Relaxed structures from a DFT study of these cases:
- an O vacancy with added 2 H near the interface of amorphous Al2O3 on bixbyite In2O3(001)
- an O vacancy near the interface of amorphous Al2O3 on bixbyite In2O3(001)

They can include metastable forms and reference structures, such as a clean host or a free molecule. Learned potentials proposed many of the starting structures, and made any amorphous part.

A periodic cell (Al44H2In48O137, charge +4), relaxed in r2SCAN:
231
Lattice="10.1571 0 0 0 10.1571 0 0 0 26.5713" pbc="T T T"
O 6.557 4.076 0.084
O 2.011 4.534 0.316
O 3.911 9.48 0.327
In 2.704 7.796 0.961
In 7.912 2.716 1.111
In 0.116 4.972 1.107
In 0.24 9.854 1.076
In 5.318 0.584 1.239
In 7.633 7.77 1.152
In 2.741 2.786 1.253
In 5.379 5.444 1.258
O 9.334 1.263 2.091
O 1.219 6.46 2.146
O 6.332 9.114 2.13
O 4.239 4.043 2.23
O 4.028 6.803 2.33
O 1.74 9.184 2.414
O 3.69 1.339 2.546
O 8.757 4.152 2.486
O 6.811 6.359 2.528
O 9.093 8.683 2.472
O 6.527 1.765 2.613
O 1.393 3.642 2.692
In 7.837 0.143 3.314
In 2.673 5.263 3.302
In 0.487 7.776 3.647
In 9.984 2.693 3.676
In 5.521 7.782 3.653
In 4.936 2.685 3.757
In 2.668 0.171 3.985
In 7.795 5.241 4.054
O 1.344 1.713 4.837
O 6.439 3.701 4.844
O 9.107 6.829 4.814
O 4.005 8.737 4.764
O 8.738 1.287 4.875
O 3.655 4.157 4.906
O 1.733 6.361 4.889
O 6.788 9.219 4.859
O 6.311 6.46 5.24
O 1.246 9.123 5.214
O 4.093 1.357 5.285
O 9.201 4.045 5.271
In 0.14 0.507 6.199
In 2.67 2.728 6.196
In 7.768 2.713 6.211
In 5.205 4.925 6.215
In 0.151 5.603 6.201
In 2.662 7.793 6.195
In 7.742 7.8 6.185
In 5.219 9.979 6.183
O 6.315 1.379 7.194
O 1.24 4.066 7.225
O 4.087 6.455 7.217
O 9.163 9.146 7.181
O 3.628 9.224 7.55
O 1.685 1.314 7.588
O 6.77 4.137 7.589
O 8.708 6.379 7.575
O 6.403 8.76 7.643
O 9.081 1.753 7.658
O 3.994 3.684 7.674
O 1.328 6.833 7.662
In 7.727 0.194 8.367
In 2.661 5.255 8.396
In 0.458 2.725 8.732
In 5.541 2.725 8.73
In 4.841 7.814 8.715
In 9.918 7.803 8.712
In 2.645 0.193 9.062
In 7.724 5.27 9.078
O 3.975 1.794 9.941
O 9.07 3.677 9.926
O 6.348 6.834 9.898
O 1.272 8.798 9.863
O 8.672 9.251 9.936
O 6.761 1.311 9.966
O 1.694 4.155 10.009
O 3.603 6.362 9.989
O 4.05 9.174 10.317
O 1.2 1.403 10.372
O 6.306 4.088 10.365
O 9.121 6.466 10.368
In 5.162 0.579 11.247
In 0.098 4.896 11.249
In 2.625 7.833 11.203
In 7.664 7.839 11.209
In 0.053 10.034 11.234
In 2.62 2.719 11.311
In 7.712 2.737 11.284
In 5.173 5.608 11.275
O 6.24 9.197 12.209
O 1.205 6.415 12.255
O 9.111 1.397 12.404
O 4.117 4.066 12.411
O 8.979 8.783 12.633
O 1.597 9.172 12.61
O 6.349 1.871 12.709
O 6.665 6.421 12.735
O 3.933 6.908 12.705
O 3.524 1.31 12.793
O 1.336 3.682 12.805
O 8.753 4.176 12.76
In 7.625 0.168 13.424
In 2.667 5.327 13.392
In 0.297 7.722 13.596
In 5.404 7.93 13.765
In 4.707 2.639 13.89
In 9.981 2.7 13.875
In 7.743 5.353 14.13
In 2.483 0.06 14.179
O 6.906 8.931 14.879
O 4.197 9.256 14.879
O 0.992 1.341 15.024
O 8.877 6.895 14.981
O 1.803 6.5 15.096
O 3.429 4.351 15.164
O 8.634 0.851 15.285
O 5.921 1.602 15.312
O 0.87 8.942 15.305
O 8.468 3.567 15.441
O 5.759 5.999 15.459
Al 7.512 2.055 15.916
Al 7.975 8.123 15.949
Al 4.832 0.311 16.015
O 3.366 1.332 16.041
Al 10.093 0.155 16.086
O 0.955 3.658 16.114
H 6.198 6.554 16.167
Al 1.948 5.126 16.275
Al 4.546 5.012 16.365
Al 0.98 7.511 16.38
Al 1.846 2.081 16.607
Al 9.555 4.404 16.815
O 0.352 5.93 17.026
O 9.212 8.842 17.002
O 5.323 3.729 17.186
O 6.974 7.476 17.245
H 6.99 4.473 17.274
O 7.851 4.961 17.391
O 3.23 5.631 17.445
O 0.678 0.977 17.523
O 5.564 9.871 17.488
O 7.484 1.888 17.641
O 1.347 8.279 17.958
O 2.469 2.886 18.207
O 9.729 3.64 18.433
Al 4.288 3.123 18.478
Al 7.647 6.331 18.466
Al 5.817 8.253 18.524
Al 9.834 8.301 18.624
Al 6.461 0.75 18.677
O 4.106 7.84 18.731
Al 8.185 2.895 18.936
Al 2.615 8.609 19.202
Al 0.853 0.723 19.314
O 4.993 1.687 19.331
Al 1.162 3.549 19.335
Al 3.368 6.073 19.37
O 6.224 6.571 19.36
O 8.96 6.991 19.448
O 6.862 9.369 19.523
O 2.521 0.171 19.626
O 4.339 4.455 19.635
O 6.968 3.866 19.704
O 9.763 9.65 19.71
O 7.742 1.462 20.022
O 1.914 4.911 20.094
O 0.406 2.169 20.247
O 2.146 7.291 20.23
Al 5.989 5.307 20.602
Al 4.015 0.942 20.776
Al 8.212 9.86 20.755
Al 6.531 2.591 21.012
O 4.343 6.259 21.127
Al 8.626 6.788 21.342
Al 3.788 4.151 21.4
O 3.168 2.417 21.461
Al 1.731 6.145 21.624
O 5.64 1.192 21.727
O 7.363 5.669 21.697
O 3.788 9.489 21.731
Al 9.422 2.263 21.76
O 5.52 3.935 21.8
O 7.907 8.376 21.798
O 10.12 6.099 21.992
O 9.179 0.537 22.078
O 7.873 2.975 22.093
Al 4.047 7.696 22.178
O 0.263 3.422 22.578
O 2.563 4.65 22.561
O 2.452 7.343 22.824
O 1.526 0.975 22.902
Al 1.939 2.858 22.859
Al 7.02 4.236 23.138
Al 2.972 10.142 23.179
Al 0.07 0.054 23.45
Al 6.975 8.295 23.394
Al 5.777 1.172 23.508
Al 10.029 4.978 23.453
O 5.261 7.741 23.466
O 0.151 8.54 23.938
O 6.951 10.024 23.994
O 4.134 0.939 24.082
O 6.221 2.739 24.139
O 6.183 5.415 24.15
O 8.493 4.68 24.181
O 8.006 7.362 24.434
Al 1.806 7.696 24.541
O 1.774 3.161 24.624
O 0.958 5.866 24.553
O 2.523 9.36 24.632
O 9.557 1.078 24.781
Al 4.884 6.357 24.9
Al 2.406 4.901 25.234
O 4.178 4.592 25.298
Al 7.524 5.785 25.31
Al 7.981 0.381 25.392
O 3.188 6.809 25.438
Al 9.489 7.784 25.419
Al 0.539 2.281 25.591
Al 5.333 3.269 25.583
Al 3.261 0.486 25.746
O 6.067 6.747 26.286
O 0.929 8.081 26.311
O 8.656 9.169 26.309
O 4.266 2.016 26.417
O 1.639 1.178 26.53
O 6.972 1.218 26.494
O 9.643 3.255 26.552
O 8.838 6.356 26.555

A periodic cell (Al44H2In48O137, charge +4), relaxed in r2SCAN:
231
Lattice="10.1571 0 0 0 10.1571 0 0 0 26.5713" pbc="T T T"
O 6.562 4.087 0.075
O 2.005 4.54 0.317
O 3.903 9.483 0.327
In 2.695 7.802 0.972
In 7.904 2.721 1.12
In 0.112 4.973 1.12
In 0.231 9.861 1.085
In 5.308 0.587 1.246
In 7.628 7.774 1.161
In 2.736 2.794 1.258
In 5.375 5.449 1.264
O 9.326 1.27 2.096
O 1.215 6.468 2.149
O 6.326 9.118 2.133
O 4.235 4.046 2.231
O 4.022 6.807 2.333
O 1.733 9.192 2.418
O 3.682 1.345 2.548
O 8.749 4.156 2.493
O 6.805 6.363 2.532
O 9.088 8.69 2.474
O 6.519 1.77 2.614
O 1.385 3.649 2.694
In 7.83 0.149 3.323
In 2.669 5.268 3.311
In 9.978 2.699 3.688
In 0.48 7.781 3.654
In 5.515 7.787 3.662
In 4.929 2.69 3.765
In 2.661 0.178 3.993
In 7.788 5.246 4.064
O 1.339 1.721 4.844
O 6.434 3.704 4.848
O 9.099 6.835 4.815
O 3.998 8.745 4.765
O 8.732 1.294 4.882
O 3.65 4.16 4.911
O 1.724 6.367 4.89
O 6.782 9.224 4.86
O 6.305 6.465 5.245
O 1.238 9.131 5.216
O 4.088 1.364 5.288
O 9.195 4.051 5.275
In 0.135 0.514 6.211
In 2.665 2.733 6.21
In 7.761 2.719 6.222
In 5.2 4.929 6.226
In 0.144 5.609 6.208
In 2.654 7.799 6.198
In 7.737 7.807 6.194
In 5.215 9.988 6.191
O 6.308 1.387 7.208
O 1.234 4.07 7.231
O 4.075 6.459 7.213
O 9.158 9.152 7.189
O 3.618 9.232 7.548
O 1.68 1.319 7.598
O 6.766 4.139 7.592
O 8.706 6.382 7.571
O 6.396 8.775 7.639
O 9.076 1.76 7.668
O 3.989 3.688 7.686
O 1.322 6.841 7.662
In 7.719 0.203 8.381
In 2.651 5.261 8.406
In 0.452 2.732 8.748
In 4.83 7.821 8.709
In 9.915 7.806 8.72
In 5.538 2.731 8.751
In 2.642 0.195 9.074
In 7.727 5.272 9.08
O 6.348 6.837 9.846
O 9.064 3.678 9.944
O 1.27 8.799 9.874
O 8.67 9.258 9.938
O 6.754 1.313 9.995
O 3.976 1.79 9.957
O 1.68 4.163 10.017
O 3.594 6.372 9.988
O 4.044 9.177 10.318
O 1.201 1.404 10.382
O 6.305 4.09 10.367
O 9.127 6.472 10.359
In 2.627 7.835 11.221
In 7.644 7.846 11.192
In 0.054 10.032 11.244
In 5.154 0.569 11.276
In 2.621 2.727 11.313
In 7.705 2.749 11.31
In 0.081 4.904 11.271
In 5.18 5.63 11.26
O 6.214 9.189 12.239
O 1.202 6.408 12.281
O 9.11 1.392 12.408
O 4.112 4.07 12.378
O 6.713 6.457 12.621
O 8.978 8.781 12.626
O 1.588 9.158 12.629
O 3.942 6.909 12.703
O 3.538 1.315 12.815
O 6.367 1.893 12.767
O 1.344 3.681 12.815
O 8.735 4.178 12.797
In 7.62 0.134 13.41
In 2.695 5.323 13.392
In 0.259 7.697 13.606
In 5.441 7.816 13.849
In 4.701 2.682 13.894
In 9.995 2.695 13.868
In 7.639 5.365 14.133
In 2.523 0.022 14.176
O 6.917 8.935 14.9
O 4.22 9.219 14.909
O 1.01 1.296 15.015
O 8.881 6.859 14.997
O 1.908 6.448 15.117
O 3.478 4.273 15.174
O 5.832 5.863 15.187
O 8.647 0.887 15.258
O 0.886 8.877 15.321
O 5.895 1.629 15.361
O 8.495 3.59 15.472
Al 7.51 2.115 15.777
Al 10.103 0.109 16.034
Al 4.842 0.29 16.032
Al 7.934 8.054 15.966
O 3.354 1.268 16.107
O 0.981 3.633 16.101
Al 4.703 5.047 16.258
Al 2.056 5.052 16.272
Al 1.105 7.452 16.38
Al 1.838 2.051 16.602
Al 9.605 4.415 16.802
O 0.428 5.909 17.035
O 9.138 8.925 16.988
O 5.42 3.749 17.178
H 6.978 4.505 17.249
O 7.004 7.483 17.323
O 3.345 5.608 17.414
O 0.6 0.991 17.517
O 7.878 4.859 17.522
O 5.601 9.893 17.52
H 8.426 1.207 17.626
O 7.668 1.828 17.583
O 1.322 8.294 17.951
O 2.476 2.898 18.193
Al 4.295 3.183 18.431
O 9.778 3.654 18.446
Al 7.624 6.319 18.486
Al 5.828 8.228 18.53
Al 9.786 8.312 18.57
O 4.1 7.861 18.727
Al 6.369 0.721 18.797
Al 8.187 3.062 18.963
Al 2.595 8.609 19.199
Al 0.819 0.718 19.309
O 4.953 1.725 19.322
Al 1.196 3.539 19.353
Al 3.41 6.091 19.35
O 6.214 6.579 19.405
O 8.957 6.99 19.445
O 2.489 0.175 19.619
O 4.349 4.471 19.632
O 6.803 9.365 19.61
O 6.91 3.892 19.732
O 9.713 9.655 19.684
O 7.697 1.505 19.943
O 1.954 4.889 20.125
O 2.146 7.276 20.211
O 0.399 2.164 20.253
Al 5.964 5.333 20.645
Al 3.969 0.959 20.776
Al 8.201 9.841 20.773
Al 6.501 2.612 21.02
O 4.332 6.273 21.137
Al 8.63 6.783 21.338
Al 3.753 4.167 21.383
O 3.137 2.43 21.456
Al 1.736 6.15 21.623
O 5.621 1.2 21.711
O 7.369 5.663 21.71
O 3.764 9.505 21.727
Al 9.43 2.27 21.771
O 5.49 3.945 21.817
O 7.92 8.365 21.816
O 10.124 6.097 21.988
O 9.159 0.545 22.066
O 7.87 2.976 22.07
Al 4.036 7.713 22.185
O 0.26 3.435 22.58
O 2.562 4.661 22.586
O 2.438 7.361 22.818
O 1.503 0.983 22.902
Al 1.934 2.872 22.874
Al 7.019 4.237 23.146
Al 2.95 10.151 23.182
Al 6.973 8.288 23.405
Al 0.051 0.058 23.453
Al 5.764 1.171 23.501
Al 10.025 4.99 23.459
O 5.256 7.747 23.464
O 0.138 8.547 23.94
O 6.943 10.026 23.988
O 4.118 0.951 24.072
O 6.221 2.736 24.132
O 8.491 4.675 24.185
O 6.181 5.417 24.152
O 8.001 7.356 24.446
Al 1.797 7.702 24.546
O 1.761 3.167 24.633
O 0.948 5.878 24.558
O 2.515 9.366 24.634
O 9.539 1.089 24.775
Al 4.878 6.352 24.906
Al 2.402 4.91 25.237
O 4.175 4.59 25.303
Al 7.517 5.776 25.327
Al 7.968 0.386 25.395
O 3.181 6.808 25.429
Al 9.481 7.786 25.428
Al 0.527 2.285 25.598
Al 5.333 3.268 25.584
Al 3.251 0.492 25.751
O 6.057 6.749 26.289
O 0.924 8.085 26.311
O 8.647 9.176 26.309
O 4.26 2.018 26.415
O 1.629 1.181 26.53
O 6.958 1.229 26.492
O 9.633 3.26 26.558
O 8.832 6.358 26.565

A periodic cell (Al44H2In48O137, charge +2), relaxed in r2SCAN:
231
Lattice="10.1571 0 0 0 10.1571 0 0 0 26.5713" pbc="T T T"
O 6.647 4.006 0.062
O 1.986 4.453 0.178
O 3.89 9.358 0.296
In 2.667 7.685 0.929
In 0.131 4.88 1.034
In 7.902 2.63 1.141
In 7.609 7.661 1.124
In 0.214 9.746 1.066
In 5.276 0.484 1.235
In 2.741 2.749 1.175
In 5.322 5.347 1.167
O 9.323 1.17 2.08
O 1.204 6.376 2.106
O 6.324 9.03 2.095
O 4.227 3.957 2.195
O 4.006 6.717 2.282
O 9.075 8.588 2.433
O 1.728 9.093 2.385
O 3.66 1.28 2.499
O 8.768 4.093 2.466
O 6.764 6.26 2.477
O 6.501 1.679 2.597
O 1.388 3.58 2.621
In 7.832 0.07 3.3
In 2.658 5.196 3.28
In 0.484 7.706 3.623
In 5.499 7.708 3.618
In 4.921 2.631 3.734
In 9.984 2.65 3.655
In 2.645 0.126 3.952
In 7.785 5.194 4.019
O 3.993 8.697 4.71
O 8.732 1.25 4.84
O 1.343 1.685 4.801
O 6.43 3.662 4.797
O 9.09 6.788 4.774
O 6.773 9.164 4.811
O 3.652 4.118 4.869
O 1.726 6.324 4.851
O 4.073 1.319 5.239
O 9.202 4.013 5.236
O 6.306 6.421 5.2
O 1.228 9.093 5.173
In 5.215 9.959 6.145
In 0.139 0.488 6.187
In 2.669 2.706 6.184
In 7.764 2.691 6.187
In 5.198 4.9 6.196
In 0.138 5.58 6.188
In 2.651 7.773 6.17
In 7.734 7.77 6.165
O 6.306 1.373 7.131
O 9.154 9.126 7.143
O 1.254 4.058 7.18
O 4.079 6.448 7.172
O 1.686 1.305 7.546
O 6.777 4.134 7.535
O 8.71 6.367 7.528
O 3.612 9.228 7.495
O 9.093 1.741 7.619
O 3.994 3.685 7.642
O 1.313 6.827 7.617
O 6.39 8.762 7.578
In 7.718 0.187 8.335
In 2.657 5.269 8.395
In 0.467 2.739 8.714
In 5.554 2.735 8.718
In 4.821 7.839 8.685
In 9.916 7.8 8.707
In 2.662 0.215 9.047
In 7.72 5.28 9.052
O 6.367 6.869 9.776
O 1.283 8.811 9.813
O 6.775 1.326 9.887
O 3.988 1.804 9.892
O 9.088 3.714 9.852
O 3.585 6.452 9.948
O 8.671 9.256 9.902
O 1.656 4.2 9.966
O 1.233 1.428 10.322
O 6.324 4.106 10.32
O 9.123 6.489 10.32
O 4.059 9.213 10.277
In 7.787 2.744 11.214
In 5.188 5.702 11.208
In 2.627 7.896 11.232
In 7.646 7.863 11.207
In 0.071 10.046 11.202
In 5.175 0.605 11.251
In 2.642 2.777 11.281
In 0.074 4.943 11.274
O 3.99 4.234 12.128
O 6.21 9.21 12.221
O 9.203 1.413 12.348
O 1.181 6.485 12.299
O 6.493 1.777 12.568
O 6.618 6.551 12.56
O 9.019 8.805 12.601
O 1.61 9.274 12.553
O 8.719 4.189 12.707
O 3.688 1.548 12.796
O 1.312 3.734 12.778
O 3.873 7.056 12.784
In 2.675 5.362 13.323
In 7.67 0.162 13.389
In 5.226 3.066 13.648
In 0.266 7.755 13.701
In 9.93 2.781 13.842
In 5.372 8.015 13.905
In 2.498 0.303 14.015
In 7.349 5.278 14.036
O 8.761 6.782 14.846
O 6.957 9.025 14.884
O 4.115 9.601 14.989
O 8.765 1.091 15.133
O 1.193 1.755 15.165
O 3.291 4.723 15.221
O 1.058 9.325 15.181
O 5.951 1.658 15.313
O 5.764 6.316 15.3
O 1.539 6.811 15.335
O 8.24 3.631 15.391
Al 7.51 2.074 15.905
Al 7.982 8.031 15.857
Al 10.146 0.361 16.012
Al 4.751 0.646 16.105
Al 4.712 5.25 16.145
H 8.249 4.262 16.183
Al 2.125 5.507 16.353
Al 0.87 8.035 16.477
O 1.01 4.137 16.624
O 9.376 8.87 16.618
O 3.559 1.845 16.798
Al 1.784 2.383 16.856
O 5.321 3.879 17.185
O 3.526 5.879 17.437
O 7.091 7.656 17.354
O 0.542 1.19 17.538
O 8.255 5.007 17.472
O 5.593 10.054 17.469
O 7.596 1.961 17.65
Al 9.986 4.925 17.69
O 0.487 6.556 17.682
H 6.08 4.086 17.758
O 1.479 8.791 17.981
Al 5.865 8.508 18.333
Al 4.106 2.956 18.353
Al 7.624 6.349 18.381
O 2.314 2.98 18.557
Al 6.543 0.837 18.695
O 4.228 7.994 18.89
Al 8.324 2.945 18.982
Al 0.162 7.822 19.035
O 9.868 3.882 19.099
Al 4.213 6.136 19.12
O 6.061 6.228 19.135
Al 0.797 0.546 19.204
Al 2.686 8.705 19.27
O 5.049 1.73 19.379
O 6.819 9.401 19.531
O 4.322 4.358 19.582
O 8.835 6.883 19.591
O 2.556 0.253 19.676
O 6.948 3.75 19.66
O 9.738 9.432 19.666
O 7.785 1.42 20.018
Al 1.289 3.373 19.953
O 1.598 7.531 20.13
O 0.346 1.875 20.326
Al 6.026 5.049 20.539
Al 3.942 0.967 20.739
O 1.979 4.829 20.712
Al 8.235 9.737 20.688
Al 6.468 2.465 20.96
O 4.321 6.26 21.028
O 2.993 2.437 21.346
Al 8.484 6.712 21.371
Al 3.662 4.234 21.454
Al 1.512 6.366 21.479
O 5.539 1.121 21.737
O 7.26 5.564 21.689
O 3.74 9.367 21.688
Al 9.389 2.12 21.768
O 5.459 3.823 21.76
O 7.796 8.304 21.795
O 10 6.082 22.01
O 9.106 0.398 22.105
O 7.833 2.873 22.068
Al 4.074 7.612 22.171
O 0.331 3.338 22.488
O 2.433 7.232 22.719
O 1.498 0.841 22.901
Al 2.005 2.713 22.962
Al 6.956 4.119 23.105
O 2.978 4.291 23.125
Al 2.929 9.997 23.143
Al 10.007 4.87 23.396
Al 6.937 8.227 23.4
Al 0.034 10.091 23.434
Al 5.705 1.088 23.5
O 5.243 7.641 23.474
O 0.141 8.417 23.902
O 4.047 0.857 24.039
O 6.87 9.939 24.016
O 6.182 2.638 24.136
O 8.468 4.565 24.124
O 6.143 5.29 24.143
O 7.981 7.251 24.392
O 0.966 5.737 24.456
Al 1.783 7.537 24.503
O 2.526 9.198 24.597
O 1.681 2.933 24.688
O 9.504 0.949 24.77
Al 4.89 6.26 24.91
Al 2.487 4.703 25.036
Al 7.514 5.651 25.29
O 3.189 6.677 25.313
Al 7.926 0.285 25.391
Al 9.461 7.676 25.384
Al 0.468 2.112 25.63
Al 5.39 3.151 25.634
O 4.271 4.526 25.601
Al 3.216 0.357 25.72
O 6.086 6.685 26.256
O 0.912 7.942 26.262
O 8.625 9.062 26.277
O 4.255 1.888 26.385
O 1.596 1.007 26.534
O 6.935 1.15 26.489
O 8.834 6.25 26.509
O 9.602 3.129 26.559

A periodic cell (Al44H2In48O137, charge +2), relaxed in r2SCAN:
231
Lattice="10.1571 0 0 0 10.1571 0 0 0 26.5713" pbc="T T T"
O 9.604 3.145 0.016
O 6.625 3.99 0.127
O 1.992 4.513 0.196
O 3.887 9.381 0.319
In 2.66 7.706 0.93
In 0.12 4.904 1.036
In 7.604 7.683 1.132
In 0.215 9.778 1.079
In 7.897 2.639 1.162
In 2.734 2.779 1.174
In 5.313 5.358 1.162
In 5.274 0.505 1.253
O 9.317 1.189 2.116
O 1.187 6.396 2.122
O 6.316 9.046 2.12
O 4.211 3.984 2.223
O 3.995 6.736 2.284
O 1.717 9.108 2.405
O 3.647 1.3 2.519
O 8.763 4.112 2.489
O 6.752 6.278 2.492
O 9.063 8.61 2.452
O 6.492 1.691 2.63
O 1.38 3.591 2.632
In 7.818 0.08 3.318
In 2.646 5.21 3.281
In 0.464 7.718 3.629
In 5.484 7.715 3.624
In 4.901 2.644 3.744
In 9.972 2.667 3.669
In 2.631 0.139 3.96
In 7.762 5.2 4.029
O 3.979 8.706 4.727
O 1.322 1.69 4.822
O 6.406 3.663 4.83
O 9.07 6.797 4.789
O 6.756 9.176 4.84
O 8.709 1.258 4.872
O 3.627 4.125 4.893
O 1.706 6.328 4.861
O 6.284 6.425 5.22
O 1.21 9.101 5.19
O 4.061 1.328 5.268
O 9.171 4.015 5.263
In 0.112 0.487 6.197
In 2.647 2.71 6.196
In 7.733 2.687 6.21
In 5.174 4.897 6.211
In 0.115 5.585 6.189
In 2.631 7.775 6.169
In 7.712 7.773 6.179
In 5.198 9.962 6.164
O 6.276 1.368 7.208
O 1.225 4.06 7.188
O 4.05 6.443 7.175
O 9.128 9.131 7.167
O 8.683 6.362 7.542
O 3.588 9.227 7.512
O 1.656 1.308 7.566
O 6.736 4.116 7.575
O 1.289 6.833 7.626
O 6.37 8.763 7.611
O 9.053 1.736 7.653
O 3.964 3.679 7.678
In 7.688 0.189 8.383
In 2.624 5.269 8.399
In 0.432 2.741 8.716
In 4.792 7.827 8.681
In 9.896 7.8 8.707
In 5.51 2.725 8.768
In 2.641 0.215 9.052
In 7.697 5.258 9.059
O 6.331 6.833 9.775
O 1.267 8.812 9.837
O 3.955 1.783 9.946
O 9.044 3.688 9.879
O 3.548 6.462 9.938
O 8.657 9.255 9.919
O 6.727 1.313 10.012
O 1.613 4.189 9.965
O 1.189 1.426 10.336
O 9.094 6.471 10.31
O 4.043 9.204 10.293
O 6.286 4.077 10.38
In 5.136 5.701 11.207
In 7.618 7.83 11.176
In 0.083 10.03 11.222
In 5.108 0.563 11.326
In 7.741 2.73 11.264
In 2.573 2.76 11.298
In 0.041 4.935 11.263
In 2.616 7.913 11.251
O 3.866 4.266 12.087
O 6.233 9.177 12.231
O 1.15 6.501 12.257
O 9.136 1.372 12.375
O 9.058 8.714 12.549
O 6.621 6.505 12.559
O 1.634 9.305 12.629
O 8.65 4.158 12.698
O 3.882 7.002 12.732
O 6.444 1.671 12.755
O 1.243 3.759 12.788
O 3.642 1.581 12.852
In 2.595 5.412 13.34
In 7.776 10.14 13.415
H 6.173 1.54 13.74
In 4.933 3.294 13.73
In 0.297 7.745 13.697
In 9.866 2.783 13.835
In 5.39 7.896 13.907
In 7.336 5.245 14.052
In 2.519 0.337 14.183
O 8.843 6.712 14.866
O 7.022 8.87 14.882
O 4.172 9.363 14.883
O 0.981 1.74 15.136
O 8.645 0.943 15.223
O 5.922 1.508 15.175
O 3.334 4.692 15.175
O 0.941 9.289 15.223
O 8.169 3.562 15.343
O 5.792 6.176 15.309
O 1.642 6.777 15.272
Al 7.409 2.018 15.904
Al 8.019 7.902 15.895
Al 4.764 0.438 16.01
Al 10.109 0.387 16.062
O 3.271 1.371 16.226
H 8.232 4.13 16.174
Al 4.741 5.15 16.266
Al 2.181 5.456 16.336
Al 0.979 7.964 16.443
O 1.06 4.095 16.607
Al 1.835 2.297 16.795
O 9.374 8.718 16.85
O 5.191 3.715 17.109
O 7.111 7.5 17.336
O 5.693 10.043 17.412
O 3.508 5.88 17.456
O 0.569 1.167 17.566
O 7.57 2.001 17.627
O 8.283 4.793 17.552
O 0.453 6.541 17.575
Al 10.052 4.896 17.684
O 1.438 8.759 17.973
Al 5.963 8.468 18.331
O 2.511 2.895 18.449
Al 7.501 6.144 18.397
Al 4.312 3.195 18.512
Al 9.884 8.04 18.571
Al 6.569 0.881 18.68
Al 8.243 3.177 18.826
O 4.301 8.109 18.76
O 9.962 3.846 19.081
Al 0.849 0.543 19.245
O 5.984 6.343 19.183
Al 2.726 8.685 19.161
Al 4.008 6.308 19.255
O 5.079 1.762 19.369
O 8.766 6.897 19.466
O 6.91 9.446 19.481
O 2.588 0.201 19.682
O 6.949 3.901 19.715
O 4.306 4.494 19.707
O 9.756 9.447 19.678
Al 1.408 3.325 19.86
O 2.263 7.173 19.936
O 7.822 1.525 19.994
O 0.486 1.874 20.358
Al 5.969 5.215 20.632
Al 4.011 0.955 20.747
Al 8.247 9.828 20.7
O 2.014 4.71 20.77
Al 6.547 2.554 20.969
O 4.466 6.332 21.159
Al 8.53 6.779 21.289
O 3.081 2.404 21.396
Al 1.625 6.341 21.375
Al 3.707 4.186 21.535
O 5.629 1.17 21.726
Al 9.428 2.197 21.708
O 7.308 5.659 21.714
O 3.811 9.445 21.743
O 5.509 3.873 21.811
O 7.838 8.365 21.773
O 10.075 6.153 21.895
O 9.14 0.475 22.087
O 7.886 2.944 22.089
Al 4.088 7.686 22.215
O 0.343 3.375 22.524
O 2.418 7.288 22.672
O 1.514 0.889 22.943
Al 2.001 2.741 22.989
Al 6.996 4.168 23.122
O 3.008 4.299 23.174
Al 2.963 10.077 23.163
Al 10.032 4.949 23.335
Al 6.965 8.27 23.379
Al 0.035 10.152 23.435
Al 5.745 1.137 23.495
O 5.266 7.702 23.524
O 0.157 8.48 23.912
O 6.905 9.98 24.008
O 4.09 0.912 24.068
O 8.508 4.654 24.114
O 6.223 2.676 24.166
O 6.169 5.33 24.166
O 0.978 5.791 24.429
O 8.006 7.324 24.402
Al 1.797 7.574 24.46
O 2.57 9.226 24.591
O 1.699 2.967 24.725
O 9.505 0.984 24.787
Al 4.915 6.314 24.914
Al 2.501 4.749 25.047
Al 7.552 5.739 25.262
O 3.199 6.699 25.282
Al 7.934 0.31 25.402
Al 9.489 7.731 25.392
Al 0.469 2.144 25.637
O 4.291 4.566 25.638
Al 3.23 0.383 25.733
Al 5.396 3.175 25.651
O 6.11 6.718 26.273
O 0.934 7.985 26.267
O 8.644 9.098 26.303
O 4.256 1.915 26.413
O 1.597 1.034 26.549
O 6.94 1.147 26.521
O 8.85 6.293 26.513
